Relaxed structures from a DFT study of Al on Si's site at the threading edge (a-type) dislocation in SiC (P63mc)

They can include metastable forms and reference structures, such as a clean host or a free molecule. Learned potentials proposed many of the starting structures, and made any amorphous part.

The defect in the dipole's cell (AlC240Si239, net moment 1 μB), relaxed in r2SCAN:
480
Lattice="13.9724 -16.1839 0.0157 16.7774 16.1839 -0.0009 0 0 10.0766" pbc="T T T"
Si 19.749 -5.74 0.012
Si 3.01 -3.273 0.005
Si 8.906 -3.331 0.009
Si 11.856 -3.199 0.008
Si 18.039 -3.054 0.011
Si 9.951 -0.523 0.007
Si 16.026 -0.385 0.009
Si 23.339 -0.291 0.016
Si 4.051 2.109 0.011
Si 7.653 2.099 0.023
Si 9.011 4.915 0.001
Si 4.808 -0.775 0.076
Si 7.114 -0.802 0.111
Si 19.164 -0.256 0.062
C 5.959 -3.475 1.849
C 19.724 2.594 1.839
C 14.845 -13.967 1.9
C 10.428 -11.254 1.89
C 13.496 -11.277 1.898
C 16.63 -11.312 1.908
C 8.999 -8.598 1.883
C 12.038 -8.608 1.893
C 15.117 -8.591 1.901
C 18.235 -8.563 1.908
C 21.333 -8.535 1.91
C 7.485 -6.011 1.876
C 10.505 -5.965 1.887
C 13.532 -5.906 1.896
C 16.618 -5.847 1.9
C 19.76 -5.721 1.914
C 22.893 -5.741 1.906
C 8.909 -3.365 1.885
C 3.023 -3.267 1.887
C 11.855 -3.225 1.896
C 14.89 -3.166 1.901
C 18.022 -3.063 1.904
C 24.611 -3.073 1.904
C 21.374 -2.909 1.9
C 7.296 -0.759 1.937
C 4.676 -0.684 1.926
C 1.835 -0.495 1.875
C 10.036 -0.545 1.886
C 12.976 -0.457 1.89
C 15.986 -0.387 1.892
C 26.521 -0.414 1.901
C 29.586 -0.446 1.898
C 23.412 -0.306 1.907
C 18.956 -0.136 1.898
C 4.109 2.097 1.896
C 7.509 2.059 1.904
C 10.78 2.216 1.893
C 28.512 2.248 1.893
C 13.882 2.3 1.88
C 25.488 2.303 1.882
C 16.847 2.405 1.852
C 22.59 2.483 1.858
C 5.822 4.817 1.894
C 8.979 4.89 1.901
C 12.103 4.978 1.89
C 15.156 5.04 1.878
C 24.195 5.024 1.877
C 18.153 5.112 1.872
C 21.183 5.135 1.877
C 22.726 7.646 1.877
C 10.468 7.68 1.892
C 13.562 7.701 1.885
C 16.61 7.719 1.88
C 19.652 7.691 1.878
C 21.201 10.213 1.874
C 18.178 10.329 1.882
C 12.054 10.391 1.887
C 15.137 10.378 1.884
C 16.817 13.03 1.886
C 13.763 13.063 1.887
Si 13.21 -14.861 2.527
Si 11.921 -12.163 2.526
Si 15.019 -12.184 2.524
Si 10.501 -9.493 2.525
Si 13.566 -9.496 2.527
Si 16.672 -9.493 2.527
Si 19.79 -9.506 2.527
Si 9.002 -6.861 2.523
Si 5.949 -6.821 2.522
Si 12.031 -6.839 2.525
Si 15.095 -6.788 2.527
Si 18.213 -6.71 2.529
Si 21.323 -6.672 2.532
Si 4.451 -4.252 2.515
Si 7.457 -4.296 2.516
Si 10.424 -4.213 2.522
Si 13.414 -4.118 2.526
Si 16.51 -4.038 2.533
Si 26.138 -4.005 2.532
Si 22.963 -3.913 2.538
Si 19.71 -3.842 2.544
Si 5.978 -1.775 2.511
Si 8.729 -1.619 2.522
Si 3.191 -1.506 2.533
Si 11.576 -1.438 2.522
Si 14.568 -1.375 2.524
Si 17.662 -1.277 2.537
Si 24.899 -1.303 2.539
Si 27.998 -1.348 2.532
Si 5.72 0.971 2.47
Si 9.291 1.178 2.505
Si 2.373 1.254 2.505
Si 12.445 1.319 2.513
Si 15.477 1.39 2.512
Si 26.924 1.357 2.528
Si 23.931 1.452 2.532
Si 18.385 1.562 2.503
Si 4.212 3.914 2.501
Si 7.423 3.897 2.501
Si 10.595 4.02 2.51
Si 13.683 4.089 2.512
Si 25.65 4.072 2.522
Si 16.695 4.161 2.511
Si 22.656 4.228 2.526
Si 19.675 4.297 2.523
Si 8.929 6.727 2.516
Si 12.035 6.781 2.516
Si 15.099 6.81 2.515
Si 18.127 6.843 2.518
Si 21.183 6.848 2.522
Si 24.233 6.761 2.522
Si 19.666 9.413 2.52
Si 10.477 9.502 2.517
Si 13.586 9.486 2.516
Si 16.64 9.471 2.518
Si 15.257 12.147 2.518
Si 18.269 12.077 2.52
Si 17.062 14.804 2.516
Si 21.782 -1.156 2.598
Si 21.108 1.782 2.62
C 5.958 -1.864 4.328
C 13.26 -14.867 4.426
C 11.942 -12.172 4.421
C 15.037 -12.188 4.424
C 10.507 -9.504 4.416
C 13.573 -9.505 4.422
C 16.678 -9.496 4.429
C 19.794 -9.519 4.435
C 9.003 -6.875 4.406
C 12.028 -6.853 4.417
C 5.946 -6.831 4.402
C 15.088 -6.801 4.427
C 18.216 -6.718 4.436
C 21.325 -6.68 4.439
C 4.444 -4.281 4.387
C 7.457 -4.327 4.392
C 10.417 -4.241 4.406
C 13.389 -4.138 4.42
C 16.484 -4.065 4.435
C 26.159 -4.012 4.434
C 22.969 -3.921 4.449
C 19.721 -3.825 4.449
C 8.754 -1.698 4.402
C 3.234 -1.528 4.407
C 11.528 -1.467 4.416
C 14.5 -1.4 4.417
C 28.057 -1.359 4.425
C 17.538 -1.34 4.386
C 24.97 -1.307 4.425
C 21.926 -1.225 4.411
C 5.659 1.054 4.415
C 9.261 1.177 4.422
C 2.409 1.258 4.416
C 12.385 1.307 4.417
C 26.975 1.346 4.42
C 15.413 1.37 4.41
C 23.983 1.427 4.412
C 18.303 1.629 4.358
C 21.134 1.628 4.389
C 4.216 3.923 4.412
C 7.413 3.869 4.415
C 10.579 4.008 4.414
C 13.661 4.075 4.412
C 25.666 4.059 4.416
C 16.668 4.165 4.407
C 22.669 4.204 4.402
C 19.678 4.275 4.4
C 8.923 6.713 4.419
C 12.029 6.771 4.415
C 15.092 6.807 4.409
C 18.125 6.833 4.401
C 21.182 6.838 4.399
C 24.237 6.753 4.407
C 19.664 9.402 4.398
C 10.48 9.493 4.421
C 13.592 9.48 4.414
C 16.647 9.464 4.406
C 15.282 12.137 4.41
C 18.287 12.067 4.4
C 17.115 14.788 4.411
Si 14.878 -13.973 5.048
Si 10.443 -11.263 5.046
Si 13.511 -11.285 5.045
Si 16.637 -11.316 5.041
Si 9.001 -8.606 5.044
Si 12.041 -8.617 5.045
Si 15.117 -8.599 5.045
Si 18.236 -8.574 5.047
Si 21.332 -8.549 5.049
Si 7.481 -6.03 5.042
Si 10.498 -5.982 5.044
Si 13.52 -5.918 5.045
Si 16.605 -5.86 5.049
Si 19.756 -5.733 5.049
Si 5.955 -3.521 5.046
Si 8.898 -3.421 5.049
Si 3.048 -3.283 5.034
Si 11.824 -3.242 5.043
Si 14.852 -3.179 5.043
Si 17.97 -3.052 5.05
Si 4.792 -0.701 5.001
Si 12.906 -0.474 5.045
Si 15.918 -0.411 5.031
Si 26.601 -0.421 5.048
Si 23.514 -0.317 5.038
Si 7.502 2.016 5.039
Si 4.11 2.11 5.022
Si 10.754 2.207 5.037
Si 28.553 2.239 5.048
Si 13.846 2.279 5.038
Si 16.808 2.4 5.037
Si 19.708 2.532 5.035
Si 22.602 2.454 5.041
Si 5.822 4.805 5.031
Si 8.97 4.865 5.027
Si 12.093 4.962 5.032
Si 15.142 5.032 5.035
Si 24.202 5.017 5.044
Si 18.147 5.095 5.038
Si 21.181 5.116 5.034
Si 22.721 7.636 5.04
Si 10.468 7.663 5.034
Si 13.563 7.693 5.035
Si 16.612 7.709 5.036
Si 19.651 7.68 5.037
Si 21.199 10.199 5.039
Si 18.188 10.321 5.035
Si 12.068 10.383 5.037
Si 15.152 10.369 5.036
Si 16.852 13.021 5.036
Si 13.8 13.056 5.035
Si 22.901 -5.76 5.055
Si 24.647 -3.076 5.055
Si 21.393 -2.937 5.087
Si 7.269 -1.02 5.098
Si 9.964 -0.563 5.063
Si 1.915 -0.504 5.057
Si 29.657 -0.454 5.054
Al 18.827 -0.092 5.05
Si 25.527 2.292 5.051
C 14.866 -13.968 6.942
C 13.504 -11.273 6.935
C 16.629 -11.309 6.937
C 10.44 -11.249 6.931
C 9.006 -8.58 6.924
C 12.04 -8.599 6.931
C 15.116 -8.59 6.938
C 18.235 -8.577 6.946
C 21.334 -8.546 6.948
C 7.486 -5.999 6.916
C 10.496 -5.948 6.925
C 13.522 -5.9 6.935
C 16.613 -5.854 6.945
C 19.752 -5.74 6.949
C 5.955 -3.499 6.907
C 3.041 -3.28 6.904
C 8.872 -3.35 6.915
C 11.817 -3.22 6.927
C 14.862 -3.168 6.935
C 17.999 -3.076 6.95
C 24.6 -3.063 6.95
C 5.133 -0.784 6.875
C 6.773 -0.808 6.889
C 2.036 -0.51 6.939
C 9.808 -0.548 6.941
C 12.873 -0.466 6.932
C 29.678 -0.452 6.941
C 15.915 -0.415 6.924
C 26.599 -0.42 6.937
C 23.55 -0.335 6.914
C 4.109 2.114 6.926
C 7.587 2.09 6.936
C 10.797 2.229 6.933
C 28.542 2.246 6.937
C 13.877 2.292 6.928
C 25.519 2.3 6.935
C 16.869 2.356 6.926
C 22.632 2.543 6.897
C 19.744 2.569 6.9
C 5.832 4.797 6.932
C 8.996 4.902 6.923
C 12.11 4.986 6.925
C 15.164 5.033 6.922
C 18.16 5.114 6.914
C 24.208 5.053 6.921
C 21.184 5.172 6.901
C 10.47 7.685 6.929
C 13.567 7.706 6.925
C 16.615 7.725 6.919
C 19.649 7.708 6.912
C 22.726 7.669 6.915
C 21.198 10.222 6.912
C 18.183 10.337 6.915
C 12.054 10.399 6.93
C 15.147 10.385 6.923
C 16.848 13.032 6.919
C 13.78 13.066 6.924
C 22.88 -5.733 6.954
C 21.311 -2.873 6.975
C 18.948 -0.331 6.973
Si 4.58 -2.493 7.546
Si 22.324 0.846 7.545
Si 21.192 3.475 7.545
Si 13.357 -13.05 7.568
Si 16.523 -13.111 7.57
Si 11.991 -10.37 7.566
Si 15.083 -10.391 7.566
Si 18.23 -10.431 7.567
Si 8.965 -10.314 7.565
Si 7.491 -7.713 7.563
Si 10.523 -7.703 7.564
Si 13.568 -7.691 7.565
Si 16.661 -7.672 7.567
Si 19.776 -7.61 7.568
Si 22.877 -7.587 7.571
Si 5.958 -5.183 7.563
Si 8.965 -5.095 7.567
Si 11.97 -5.004 7.563
Si 15.024 -4.965 7.564
Si 18.131 -4.885 7.565
Si 24.489 -4.864 7.569
Si 21.309 -4.772 7.575
Si 7.344 -2.545 7.569
Si 10.249 -2.33 7.564
Si 13.26 -2.256 7.561
Si 16.332 -2.198 7.562
Si 26.256 -2.192 7.568
Si 19.494 -2.055 7.579
Si 23.072 -2.081 7.57
Si 3.758 0.34 7.566
Si 8.092 0.337 7.586
Si 0.561 0.445 7.56
Si 11.239 0.452 7.568
Si 14.304 0.511 7.56
Si 25.156 0.536 7.568
Si 28.209 0.478 7.57
Si 17.319 0.576 7.568
Si 20.11 0.883 7.569
Si 5.842 2.927 7.569
Si 9.129 3.092 7.557
Si 12.283 3.192 7.557
Si 27.074 3.172 7.568
Si 15.325 3.252 7.557
Si 24.129 3.324 7.56
Si 18.252 3.38 7.554
Si 7.39 5.775 7.554
Si 10.522 5.862 7.553
Si 13.616 5.917 7.555
Si 16.643 5.972 7.555
Si 19.659 5.992 7.557
Si 22.716 5.956 7.561
Si 21.19 8.51 7.559
Si 12.022 8.598 7.555
Si 15.099 8.613 7.555
Si 18.143 8.592 7.555
Si 19.729 11.159 7.556
Si 13.635 11.286 7.554
Si 16.705 11.263 7.554
Si 18.425 13.901 7.555
Si 15.382 13.959 7.553
C 8.954 -10.309 9.447
C 7.494 -7.697 9.442
C 5.963 -5.151 9.434
C 8.982 -5.077 9.45
C 4.523 -2.479 9.428
C 7.401 -2.503 9.435
C 3.567 0.368 9.435
C 8.288 0.377 9.442
C 11.347 0.476 9.45
C 22.044 0.858 9.438
C 15.363 3.277 9.438
C 24.097 3.326 9.433
C 18.296 3.391 9.422
C 21.204 3.53 9.412
C 13.628 5.932 9.449
C 16.656 5.98 9.44
C 19.664 6.012 9.436
C 22.721 5.975 9.437
C 21.196 8.523 9.44
C 15.096 8.622 9.447
C 18.14 8.601 9.443
C 19.715 11.165 9.445
C 16.688 11.273 9.448
C 18.374 13.913 9.446
C 15.332 13.967 9.449
C 14.434 -15.726 9.46
C 16.492 -13.102 9.473
C 13.319 -13.04 9.463
C 11.977 -10.362 9.458
C 15.072 -10.384 9.467
C 18.229 -10.432 9.474
C 10.524 -7.695 9.452
C 13.569 -7.68 9.462
C 16.665 -7.666 9.469
C 19.776 -7.599 9.476
C 22.877 -7.579 9.475
C 11.986 -4.988 9.458
C 15.043 -4.952 9.463
C 18.148 -4.877 9.469
C 24.475 -4.855 9.47
C 21.311 -4.772 9.481
C 10.3 -2.305 9.453
C 13.312 -2.239 9.459
C 16.388 -2.183 9.466
C 26.207 -2.186 9.468
C 19.578 -2.067 9.5
C 23.022 -2.082 9.475
C 14.394 0.531 9.451
C 25.028 0.548 9.465
C 28.124 0.487 9.463
C 17.447 0.611 9.455
C 20.417 0.897 9.452
C 5.845 2.887 9.467
C 9.16 3.111 9.465
C 12.321 3.211 9.454
C 27.035 3.183 9.454
C 7.39 5.779 9.461
C 10.532 5.876 9.458
C 12.019 8.608 9.453
C 13.616 11.295 9.45
Si 14.815 -13.963 10.087
Si 13.484 -11.266 10.085
Si 16.612 -11.304 10.088
Si 10.419 -11.239 10.082
Si 8.999 -8.572 10.081
Si 12.036 -8.59 10.083
Si 15.113 -8.581 10.084
Si 18.233 -8.571 10.086
Si 21.333 -8.539 10.088
Si 7.487 -5.976 10.081
Si 10.506 -5.939 10.082
Si 13.534 -5.886 10.083
Si 16.624 -5.838 10.082
Si 22.881 -5.732 10.083
Si 5.955 -3.435 10.064
Si 14.903 -3.145 10.084
Si 24.572 -3.05 10.082
Si 21.309 -2.905 10.073
Si 1.905 -0.498 10.068
Si 12.968 -0.446 10.081
Si 26.499 -0.407 10.087
Si 29.595 -0.442 10.088
Si 10.855 2.242 10.078
Si 13.938 2.308 10.072
Si 25.463 2.314 10.079
Si 28.49 2.254 10.084
Si 16.929 2.379 10.061
Si 22.566 2.535 10.062
Si 19.818 2.572 10.059
Si 5.831 4.796 10.071
Si 12.132 4.997 10.074
Si 15.186 5.044 10.07
Si 18.183 5.118 10.071
Si 24.188 5.054 10.076
Si 21.187 5.193 10.081
Si 10.476 7.692 10.072
Si 13.571 7.714 10.072
Si 16.619 7.729 10.074
Si 19.652 7.722 10.078
Si 22.73 7.682 10.078
Si 21.203 10.243 10.078
Si 18.173 10.341 10.077
Si 12.046 10.407 10.071
Si 15.136 10.392 10.073
Si 16.812 13.043 10.076
Si 13.747 13.077 10.073

The defect in the dipole's cell (AlC240Si239, charge +1), relaxed in r2SCAN:
480
Lattice="13.9724 -16.1839 0.0157 16.7774 16.1839 -0.0009 0 0 10.0766" pbc="T T T"
Si 19.747 -5.75 0.014
Si 3.005 -3.271 0.005
Si 8.9 -3.33 0.009
Si 11.848 -3.2 0.009
Si 9.944 -0.523 0.007
Si 12.959 -0.448 0.008
Si 16.019 -0.394 0.014
Si 26.501 -0.401 0.012
Si 23.35 -0.28 0.031
Si 4.05 2.11 0.011
Si 7.649 2.101 0.024
Si 10.85 2.244 0.005
Si 9.01 4.916 0.003
Si 4.804 -0.773 0.076
Si 7.11 -0.801 0.11
Si 19.17 -0.267 0.063
C 5.955 -3.474 1.849
C 22.613 2.51 1.848
C 19.732 2.582 1.849
C 14.846 -13.966 1.899
C 13.498 -11.274 1.897
C 16.629 -11.313 1.908
C 10.434 -11.245 1.888
C 8.999 -8.592 1.882
C 12.039 -8.603 1.892
C 15.116 -8.589 1.901
C 18.23 -8.569 1.908
C 21.331 -8.537 1.91
C 7.482 -6.01 1.876
C 10.502 -5.962 1.887
C 13.528 -5.904 1.896
C 16.613 -5.847 1.901
C 19.744 -5.741 1.914
C 22.887 -5.742 1.909
C 8.905 -3.364 1.885
C 3.019 -3.267 1.887
C 11.85 -3.224 1.897
C 14.883 -3.167 1.9
C 18.013 -3.064 1.906
C 24.59 -3.062 1.904
C 21.321 -2.981 1.883
C 7.294 -0.758 1.937
C 4.676 -0.683 1.926
C 1.835 -0.494 1.875
C 10.033 -0.542 1.887
C 12.976 -0.456 1.894
C 16 -0.396 1.902
C 26.524 -0.407 1.901
C 29.587 -0.443 1.897
C 19.035 -0.161 1.918
C 23.448 -0.24 1.893
C 4.109 2.097 1.897
C 7.51 2.06 1.905
C 10.781 2.216 1.896
C 13.887 2.297 1.888
C 25.505 2.324 1.879
C 28.519 2.253 1.89
C 16.867 2.387 1.873
C 5.821 4.817 1.894
C 8.979 4.89 1.903
C 12.105 4.978 1.894
C 15.162 5.034 1.886
C 24.201 5.034 1.874
C 18.156 5.107 1.876
C 21.182 5.137 1.877
C 22.723 7.648 1.876
C 10.467 7.681 1.895
C 13.561 7.702 1.888
C 16.61 7.716 1.883
C 19.649 7.691 1.878
C 21.197 10.214 1.874
C 18.174 10.329 1.883
C 12.048 10.397 1.888
C 15.134 10.378 1.885
C 16.812 13.031 1.886
C 13.754 13.065 1.887
Si 13.214 -14.859 2.526
Si 11.925 -12.159 2.524
Si 15.02 -12.184 2.524
Si 10.503 -9.488 2.524
Si 13.566 -9.494 2.526
Si 16.669 -9.496 2.527
Si 19.788 -9.508 2.526
Si 8.999 -6.858 2.523
Si 5.945 -6.819 2.521
Si 12.028 -6.837 2.525
Si 15.09 -6.788 2.526
Si 18.207 -6.721 2.528
Si 21.319 -6.675 2.529
Si 4.446 -4.251 2.515
Si 7.452 -4.295 2.516
Si 10.418 -4.212 2.523
Si 13.406 -4.121 2.526
Si 16.502 -4.041 2.527
Si 26.121 -3.994 2.531
Si 19.719 -3.866 2.528
Si 22.919 -3.896 2.52
Si 5.975 -1.775 2.512
Si 8.726 -1.62 2.523
Si 3.189 -1.506 2.533
Si 11.57 -1.44 2.523
Si 14.565 -1.381 2.518
Si 17.689 -1.276 2.511
Si 24.872 -1.28 2.527
Si 27.995 -1.344 2.529
Al 21.596 -1.083 2.544
Si 5.717 0.973 2.471
Si 9.287 1.181 2.507
Si 2.373 1.255 2.505
Si 12.44 1.32 2.516
Si 15.476 1.385 2.513
Si 26.931 1.362 2.523
Si 18.41 1.519 2.493
Si 23.956 1.464 2.515
Si 4.212 3.914 2.502
Si 7.422 3.898 2.502
Si 10.594 4.022 2.513
Si 13.682 4.091 2.516
Si 25.661 4.082 2.519
Si 16.701 4.157 2.513
Si 22.665 4.244 2.518
Si 19.681 4.294 2.518
Si 8.927 6.728 2.516
Si 12.032 6.785 2.518
Si 15.099 6.812 2.518
Si 18.127 6.844 2.519
Si 24.235 6.769 2.519
Si 21.181 6.852 2.521
Si 19.662 9.416 2.52
Si 10.47 9.509 2.515
Si 13.58 9.491 2.517
Si 16.636 9.473 2.519
Si 18.264 12.079 2.521
Si 15.25 12.15 2.517
Si 17.06 14.804 2.516
Si 21.147 1.776 2.577
C 5.953 -1.865 4.328
C 13.262 -14.866 4.425
C 11.945 -12.168 4.419
C 15.038 -12.187 4.424
C 10.507 -9.5 4.415
C 13.572 -9.501 4.421
C 16.676 -9.495 4.429
C 19.791 -9.518 4.436
C 8.999 -6.874 4.406
C 12.025 -6.85 4.416
C 5.941 -6.834 4.401
C 15.086 -6.796 4.426
C 18.21 -6.717 4.435
C 21.32 -6.676 4.438
C 4.44 -4.282 4.387
C 7.452 -4.328 4.391
C 10.412 -4.239 4.406
C 13.385 -4.136 4.42
C 16.482 -4.051 4.432
C 26.151 -4.006 4.433
C 22.952 -3.883 4.441
C 19.716 -3.825 4.447
C 8.748 -1.696 4.402
C 3.231 -1.529 4.407
C 11.522 -1.467 4.416
C 14.494 -1.408 4.414
C 28.055 -1.358 4.422
C 17.58 -1.329 4.4
C 24.965 -1.302 4.419
C 5.662 1.054 4.417
C 9.261 1.179 4.424
C 2.411 1.258 4.416
C 12.385 1.308 4.421
C 26.982 1.349 4.417
C 15.412 1.376 4.417
C 24 1.432 4.407
C 18.32 1.544 4.406
C 21.166 1.647 4.371
C 4.215 3.924 4.412
C 7.413 3.871 4.416
C 10.579 4.011 4.417
C 13.661 4.077 4.417
C 16.68 4.148 4.411
C 25.67 4.066 4.414
C 19.677 4.241 4.398
C 22.669 4.206 4.396
C 8.92 6.716 4.42
C 12.025 6.776 4.418
C 15.094 6.8 4.413
C 18.127 6.821 4.403
C 21.176 6.829 4.399
C 24.233 6.755 4.404
C 19.66 9.398 4.398
C 10.47 9.507 4.421
C 13.588 9.48 4.415
C 16.644 9.46 4.407
C 15.278 12.137 4.41
C 18.282 12.066 4.4
C 17.113 14.788 4.41
C 21.909 -1.168 4.478
Si 14.879 -13.971 5.047
Si 10.448 -11.257 5.045
Si 13.513 -11.282 5.044
Si 16.636 -11.316 5.041
Si 9.001 -8.603 5.043
Si 12.041 -8.614 5.044
Si 15.116 -8.598 5.045
Si 18.233 -8.576 5.047
Si 21.329 -8.547 5.049
Si 7.477 -6.031 5.042
Si 10.494 -5.981 5.044
Si 13.515 -5.919 5.045
Si 16.603 -5.86 5.048
Si 19.752 -5.738 5.048
Si 5.949 -3.522 5.046
Si 8.891 -3.42 5.049
Si 3.044 -3.283 5.035
Si 11.817 -3.244 5.044
Si 14.845 -3.187 5.046
Si 4.787 -0.702 5.002
Si 26.601 -0.416 5.044
Si 23.523 -0.308 5.047
Si 7.496 2.019 5.04
Si 4.109 2.111 5.024
Si 10.747 2.212 5.041
Si 28.558 2.243 5.047
Si 13.831 2.29 5.046
Si 25.541 2.299 5.048
Si 22.643 2.464 5.047
Si 5.819 4.806 5.032
Si 8.967 4.869 5.029
Si 12.086 4.97 5.037
Si 15.141 5.03 5.041
Si 24.211 5.021 5.043
Si 18.152 5.089 5.044
Si 21.182 5.109 5.036
Si 22.718 7.635 5.04
Si 10.462 7.672 5.035
Si 13.56 7.695 5.037
Si 16.612 7.707 5.039
Si 19.649 7.68 5.039
Si 21.195 10.199 5.04
Si 18.184 10.321 5.036
Si 12.062 10.389 5.037
Si 15.148 10.37 5.037
Si 16.847 13.021 5.036
Si 13.795 13.058 5.034
Si 22.888 -5.745 5.053
Si 17.987 -3.091 5.056
Si 24.64 -3.065 5.051
Si 21.38 -2.909 5.104
Si 7.261 -1.016 5.097
Si 9.955 -0.56 5.065
Si 1.912 -0.503 5.057
Si 12.886 -0.469 5.051
Si 29.655 -0.452 5.053
Si 15.843 -0.382 5.057
Si 18.596 -0.087 5.148
Si 16.794 2.403 5.059
Si 19.729 2.514 5.061
C 14.867 -13.967 6.941
C 13.505 -11.27 6.934
C 16.628 -11.308 6.937
C 10.442 -11.244 6.929
C 9.005 -8.578 6.922
C 12.039 -8.595 6.931
C 15.114 -8.587 6.938
C 18.232 -8.578 6.945
C 21.331 -8.545 6.947
C 7.482 -5.998 6.916
C 10.492 -5.946 6.925
C 13.518 -5.898 6.934
C 16.609 -5.851 6.944
C 19.745 -5.744 6.947
C 22.874 -5.726 6.949
C 5.95 -3.498 6.907
C 3.038 -3.28 6.904
C 8.867 -3.349 6.915
C 11.812 -3.219 6.927
C 14.857 -3.166 6.935
C 17.996 -3.075 6.949
C 24.592 -3.057 6.948
C 5.129 -0.784 6.876
C 6.768 -0.807 6.89
C 2.035 -0.509 6.938
C 9.803 -0.547 6.942
C 12.866 -0.465 6.935
C 29.679 -0.45 6.94
C 15.904 -0.409 6.935
C 26.603 -0.416 6.934
C 18.938 -0.315 6.909
C 23.564 -0.326 6.925
C 4.109 2.115 6.927
C 7.585 2.092 6.937
C 10.795 2.231 6.936
C 28.545 2.249 6.935
C 13.875 2.296 6.936
C 25.526 2.308 6.931
C 16.865 2.366 6.938
C 22.634 2.547 6.899
C 19.747 2.569 6.909
C 5.83 4.798 6.933
C 8.994 4.904 6.925
C 12.109 4.989 6.929
C 15.165 5.034 6.928
C 18.162 5.113 6.918
C 24.208 5.057 6.919
C 21.183 5.171 6.9
C 10.467 7.689 6.93
C 13.565 7.708 6.928
C 16.614 7.724 6.921
C 19.647 7.709 6.913
C 22.723 7.67 6.914
C 21.194 10.223 6.912
C 18.18 10.337 6.915
C 12.05 10.402 6.93
C 15.143 10.386 6.924
C 16.844 13.033 6.919
C 13.776 13.068 6.923
C 21.294 -2.875 6.989
Si 4.576 -2.492 7.546
Si 22.342 0.848 7.55
Si 16.522 -13.11 7.57
Si 13.36 -13.047 7.567
Si 11.993 -10.366 7.565
Si 15.083 -10.39 7.566
Si 18.227 -10.432 7.568
Si 8.969 -10.31 7.564
Si 7.489 -7.711 7.562
Si 10.522 -7.701 7.564
Si 13.566 -7.69 7.565
Si 16.659 -7.674 7.567
Si 19.772 -7.615 7.569
Si 22.873 -7.584 7.571
Si 5.955 -5.181 7.563
Si 8.96 -5.094 7.567
Si 11.965 -5.004 7.564
Si 15.019 -4.969 7.566
Si 18.128 -4.896 7.569
Si 24.484 -4.858 7.569
Si 21.301 -4.784 7.578
Si 7.338 -2.544 7.569
Si 10.242 -2.329 7.565
Si 13.251 -2.258 7.564
Si 16.324 -2.207 7.568
Si 26.254 -2.188 7.568
Si 19.506 -2.09 7.573
Si 23.074 -2.074 7.582
Si 3.755 0.341 7.567
Si 8.085 0.339 7.587
Si 0.561 0.447 7.56
Si 11.227 0.455 7.571
Si 14.28 0.518 7.575
Si 25.171 0.545 7.571
Si 28.212 0.481 7.569
Si 17.271 0.61 7.597
Si 20.121 0.889 7.558
Si 5.839 2.928 7.57
Si 9.123 3.095 7.56
Si 12.274 3.198 7.563
Si 27.081 3.178 7.566
Si 15.313 3.264 7.571
Si 24.14 3.329 7.56
Si 18.254 3.389 7.566
Si 21.201 3.482 7.551
Si 7.387 5.776 7.555
Si 10.518 5.867 7.556
Si 13.612 5.923 7.559
Si 16.642 5.976 7.56
Si 19.661 5.997 7.56
Si 22.718 5.96 7.56
Si 21.188 8.513 7.559
Si 12.018 8.603 7.556
Si 15.096 8.616 7.557
Si 18.141 8.596 7.557
Si 19.725 11.161 7.556
Si 13.631 11.289 7.555
Si 16.701 11.265 7.555
Si 18.421 13.903 7.555
Si 15.378 13.961 7.553
C 8.956 -10.305 9.445
C 7.492 -7.696 9.442
C 5.959 -5.151 9.434
C 8.978 -5.076 9.449
C 4.519 -2.478 9.428
C 7.397 -2.502 9.435
C 3.565 0.369 9.435
C 8.286 0.378 9.443
C 20.41 0.889 9.437
C 22.045 0.864 9.432
C 24.103 3.332 9.429
C 18.297 3.388 9.43
C 21.202 3.53 9.415
C 16.657 5.979 9.444
C 19.663 6.012 9.437
C 22.721 5.976 9.436
C 21.193 8.524 9.44
C 15.095 8.622 9.449
C 18.138 8.602 9.444
C 19.712 11.166 9.445
C 16.684 11.274 9.449
C 18.37 13.914 9.446
C 15.329 13.97 9.448
C 14.433 -15.724 9.459
C 16.493 -13.101 9.473
C 13.321 -13.037 9.462
C 11.979 -10.357 9.456
C 15.072 -10.382 9.466
C 18.228 -10.432 9.474
C 10.523 -7.692 9.451
C 13.568 -7.678 9.461
C 16.664 -7.665 9.469
C 19.772 -7.604 9.475
C 22.875 -7.579 9.475
C 11.982 -4.986 9.458
C 15.039 -4.951 9.464
C 18.143 -4.877 9.471
C 24.469 -4.852 9.47
C 21.304 -4.786 9.471
C 10.296 -2.303 9.454
C 13.306 -2.238 9.46
C 16.379 -2.184 9.467
C 26.202 -2.181 9.467
C 19.562 -2.061 9.485
C 23.014 -2.076 9.484
C 11.345 0.477 9.453
C 14.392 0.531 9.461
C 28.126 0.492 9.461
C 17.45 0.604 9.464
C 25.038 0.56 9.458
C 5.845 2.887 9.468
C 9.16 3.111 9.467
C 12.321 3.212 9.46
C 27.041 3.19 9.451
C 15.366 3.273 9.452
C 7.39 5.778 9.462
C 10.532 5.877 9.46
C 13.629 5.931 9.453
C 12.018 8.61 9.455
C 13.613 11.297 9.451
Si 14.817 -13.961 10.086
Si 13.485 -11.263 10.084
Si 16.612 -11.304 10.088
Si 10.424 -11.234 10.081
Si 8.999 -8.568 10.08
Si 12.036 -8.588 10.082
Si 15.111 -8.58 10.084
Si 18.231 -8.575 10.086
Si 21.331 -8.54 10.088
Si 7.483 -5.975 10.081
Si 10.502 -5.937 10.082
Si 13.529 -5.886 10.083
Si 16.619 -5.841 10.083
Si 22.877 -5.734 10.086
Si 5.951 -3.434 10.064
Si 14.891 -3.15 10.084
Si 18.029 -3.057 10.085
Si 24.566 -3.044 10.086
Si 21.305 -2.93 10.086
Si 1.903 -0.497 10.068
Si 29.594 -0.44 10.087
Si 13.932 2.31 10.08
Si 25.474 2.321 10.077
Si 28.495 2.258 10.082
Si 16.931 2.38 10.074
Si 22.577 2.542 10.055
Si 19.819 2.569 10.056
Si 5.83 4.796 10.072
Si 12.129 5 10.078
Si 15.185 5.048 10.077
Si 18.184 5.122 10.074
Si 24.193 5.06 10.074
Si 21.188 5.197 10.08
Si 10.475 7.695 10.074
Si 13.569 7.718 10.075
Si 16.617 7.732 10.076
Si 19.651 7.726 10.078
Si 22.728 7.685 10.078
Si 21.199 10.245 10.078
Si 18.169 10.344 10.077
Si 12.041 10.412 10.071
Si 15.132 10.395 10.074
Si 16.808 13.046 10.076
Si 13.741 13.081 10.073
